Relaxed structures: R-3 SbI3(0001) on P-3m1 BaMg2Bi2(0001)

3 cells of SbI3(0001) on 7 of BaMg2Bi2(0001), with [01-10] along [5-4-10]; the film is strained by −0.1% and −0.1% in the plane and +0.1% along its normal. The learned potential PET-MAD placed the film on the substrate, for up to three pairs of terminations. DFT then relaxed up to 6 Å on each side of the interface, with the rest of the substrate held and the rest of the film rigid, and the same atoms of each slab alone.

The interface (21 Ba, 42 Bi, 54 I, 42 Mg and 18 Sb atoms), relaxed in r2SCAN+rVV10:
177
Lattice="-2.4302 12.6279 0 -9.721 -8.4186 0 0 0 56" pbc="T T F"
Mg -9.724 -2.804 6.736
Mg -4.864 -2.804 6.736
Mg -7.294 1.406 6.736
Mg -2.433 1.406 6.736
Mg -9.724 5.615 6.736
Mg -4.864 5.615 6.736
Mg -2.433 9.824 6.736
Bi -9.722 -5.611 7.288
Bi -7.291 -1.402 7.288
Bi -2.431 -1.402 7.288
Bi -9.722 2.807 7.288
Bi -4.861 2.807 7.288
Bi -7.291 7.017 7.288
Bi -2.431 7.017 7.288
Ba -9.718 -8.415 9.588
Ba -7.288 -4.205 9.588
Ba -9.718 0.004 9.588
Ba -4.858 0.004 9.588
Ba -7.288 4.213 9.588
Ba -2.428 4.213 9.588
Ba -4.858 8.422 9.588
Bi -9.721 -2.806 11.791
Bi -4.861 -2.806 11.791
Bi -7.291 1.403 11.791
Bi -2.43 1.403 11.791
Bi -9.721 5.612 11.791
Bi -4.861 5.612 11.791
Bi -2.43 9.822 11.791
Mg -9.721 -5.612 12.723
Mg -7.291 -1.403 12.723
Mg -2.43 -1.403 12.723
Mg -9.721 2.806 12.723
Mg -4.861 2.806 12.723
Mg -7.291 7.016 12.723
Mg -2.43 7.016 12.723
Mg -9.721 -2.806 14.738
Mg -4.861 -2.806 14.738
Mg -7.291 1.403 14.738
Mg -2.43 1.403 14.738
Mg -9.721 5.612 14.738
Mg -4.861 5.612 14.738
Mg -2.43 9.822 14.738
Bi -9.721 -5.612 15.67
Bi -7.291 -1.403 15.67
Bi -2.43 -1.403 15.67
Bi -9.721 2.806 15.67
Bi -4.861 2.806 15.67
Bi -7.291 7.016 15.67
Bi -2.43 7.016 15.67
Ba -7.291 -4.209 17.855
Ba -9.721 0 17.855
Ba -4.861 0 17.855
Ba 0 0 17.855
Ba -7.291 4.209 17.855
Ba -2.43 4.209 17.855
Ba -4.861 8.419 17.855
Bi -9.721 -2.806 20.04
Bi -4.861 -2.806 20.04
Bi -7.291 1.403 20.04
Bi -2.43 1.403 20.04
Bi -9.721 5.612 20.04
Bi -4.861 5.612 20.04
Bi -2.43 9.822 20.04
Mg -9.721 -5.612 20.971
Mg -7.291 -1.403 20.971
Mg -2.43 -1.403 20.971
Mg -9.721 2.806 20.971
Mg -4.861 2.806 20.971
Mg -7.291 7.016 20.971
Mg -2.43 7.016 20.971
Mg -9.721 -2.806 22.986
Mg -4.861 -2.806 22.986
Mg -7.291 1.403 22.986
Mg -2.43 1.403 22.986
Mg -9.721 5.612 22.986
Mg -4.861 5.612 22.986
Mg -2.43 9.822 22.986
Bi -9.721 -5.612 23.918
Bi -7.291 -1.403 23.918
Bi -2.43 -1.403 23.918
Bi -9.721 2.806 23.918
Bi -4.861 2.806 23.918
Bi -7.291 7.016 23.918
Bi -2.43 7.016 23.918
Ba -7.295 -4.196 26.09
Ba -9.707 0.013 26.125
Ba -4.854 0.004 26.115
Ba -7.278 4.206 26.077
Ba -2.419 4.197 26.124
Ba -4.869 8.422 26.124
Ba -2.434 12.613 26.09
Bi -9.715 5.612 28.232
Bi -4.891 -2.806 28.347
Bi -2.389 1.368 28.334
Bi -9.682 -2.794 28.409
Bi -7.264 1.45 28.361
Bi -4.873 5.569 28.4
Bi -2.441 9.842 28.421
Mg -7.326 7.007 29.047
Mg -2.437 7.015 29.024
Mg -9.687 -5.651 29.062
Mg -2.481 -1.419 29.139
Mg -7.261 -1.334 29.14
Mg -4.79 2.749 29.148
Mg -9.688 2.853 29.069
I -5.982 -4.735 31.725
I -8.069 3.67 31.704
I -9.484 -7.149 31.778
I -4.403 6.688 31.945
I -10.983 0.865 31.989
I -10.331 -3.189 32.083
I -2.671 -1.666 32.127
I -7.007 -0.694 32.143
I -4.021 2.56 32.165
Sb -9.377 5.653 33.497
Sb -6.054 8.502 33.811
Sb -4.578 0.116 33.876
Sb -8.717 1.349 33.854
Sb -1.315 2.955 33.9
Sb -2.151 7.044 33.924
I -6.966 6.133 35.374
I -8.658 -5.115 35.514
I -10.213 3.293 35.466
I -5.314 -2.32 35.571
I -2.177 0.548 35.625
I -9.374 -0.827 35.709
I -6.168 1.859 35.652
I -2.951 4.756 35.702
I -3.814 8.96 35.669
I -9.417 -7.459 38.949
I -10.209 -3.197 38.946
I -2.918 -1.794 38.946
I -6.987 -0.443 38.949
I -7.778 3.818 38.946
I -4.557 6.572 38.949
I -6.213 -4.617 38.951
I -11.073 0.995 38.951
I -3.782 2.398 38.951
Sb -7.803 -2.752 40.686
Sb -5.373 4.263 40.686
Sb -2.943 11.279 40.686
Sb -4.563 0.051 40.753
Sb -9.424 5.663 40.753
Sb -2.133 7.066 40.753
I -8.582 -5.102 42.491
I -5.381 -2.257 42.491
I -9.444 -0.901 42.492
I -2.153 0.502 42.492
I -6.152 1.914 42.491
I -10.241 3.355 42.491
I -2.951 4.758 42.491
I -7.014 6.114 42.492
I -3.721 8.929 42.491
I -9.448 -7.419 45.835
I -6.156 -4.6 45.833
I -10.226 -3.249 45.827
I -2.936 -1.846 45.827
I -7.018 -0.403 45.835
I -11.017 1.013 45.833
I -3.726 2.416 45.833
I -7.796 3.767 45.827
I -4.588 6.612 45.835
Sb -7.806 -2.75 47.617
Sb -8.61 1.46 47.58
Sb -1.32 2.863 47.58
Sb -5.376 4.266 47.617
Sb -6.18 8.476 47.58
Sb -2.946 11.281 47.617
I -8.617 -5.065 49.361
I -5.391 -2.301 49.357
I -9.394 -0.886 49.362
I -2.103 0.517 49.362
I -6.186 1.951 49.361
I -10.252 3.312 49.357
I -2.961 4.715 49.357
I -6.964 6.129 49.362
I -3.756 8.966 49.361

The strained slab of R-3 SbI3(0001) alone (54 I and 18 Sb atoms), relaxed in r2SCAN+rVV10:
72
Lattice="-2.4302 12.6279 0 -9.721 -8.4186 0 0 0 30.72" pbc="T T F"
I -9.377 -7.406 6.723
I -6.149 -4.649 6.721
I -10.232 -3.211 6.726
I -2.944 -1.809 6.719
I -6.944 -0.397 6.721
I -11.009 0.962 6.723
I -3.718 2.367 6.723
I -7.796 3.801 6.727
I -4.515 6.62 6.725
Sb -4.534 0.059 8.468
Sb -8.582 1.454 8.501
Sb -1.296 2.862 8.503
Sb -9.396 5.671 8.468
Sb -2.105 7.075 8.473
Sb -6.155 8.476 8.498
I -5.316 -2.292 10.248
I -10.175 3.319 10.25
I -8.605 -5.112 10.252
I -9.4 -0.852 10.251
I -2.111 0.55 10.252
I -6.178 1.907 10.251
I -2.889 4.72 10.251
I -6.97 6.168 10.251
I -3.748 8.93 10.251
I -9.393 -7.459 13.588
I -6.188 -4.618 13.591
I -10.184 -3.198 13.585
I -2.893 -1.795 13.585
I -6.962 -0.444 13.588
I -11.048 0.995 13.591
I -3.758 2.398 13.591
I -7.754 3.818 13.585
I -4.532 6.572 13.588
Sb -7.779 -2.753 15.325
Sb -5.349 4.263 15.325
Sb -2.918 11.278 15.325
Sb -4.538 0.05 15.392
Sb -9.399 5.663 15.392
Sb -2.108 7.066 15.392
I -8.557 -5.102 17.13
I -5.356 -2.258 17.13
I -9.419 -0.902 17.131
I -2.129 0.501 17.131
I -6.127 1.913 17.13
I -10.217 3.355 17.13
I -2.926 4.758 17.13
I -6.989 6.114 17.131
I -3.697 8.929 17.13
I -9.424 -7.419 20.474
I -6.132 -4.6 20.472
I -10.202 -3.249 20.466
I -2.911 -1.846 20.466
I -6.994 -0.404 20.474
I -10.992 1.012 20.472
I -3.701 2.415 20.472
I -7.772 3.766 20.466
I -4.563 6.612 20.474
Sb -8.586 1.46 22.219
Sb -1.295 2.863 22.219
Sb -6.155 8.475 22.219
Sb -7.782 -2.75 22.256
Sb -5.351 4.265 22.256
Sb -2.921 11.281 22.256
I -8.592 -5.065 24
I -5.367 -2.301 23.996
I -9.369 -0.887 24.001
I -2.079 0.516 24.001
I -6.162 1.95 24
I -10.227 3.311 23.996
I -2.936 4.714 23.996
I -6.939 6.129 24.001
I -3.732 8.966 24
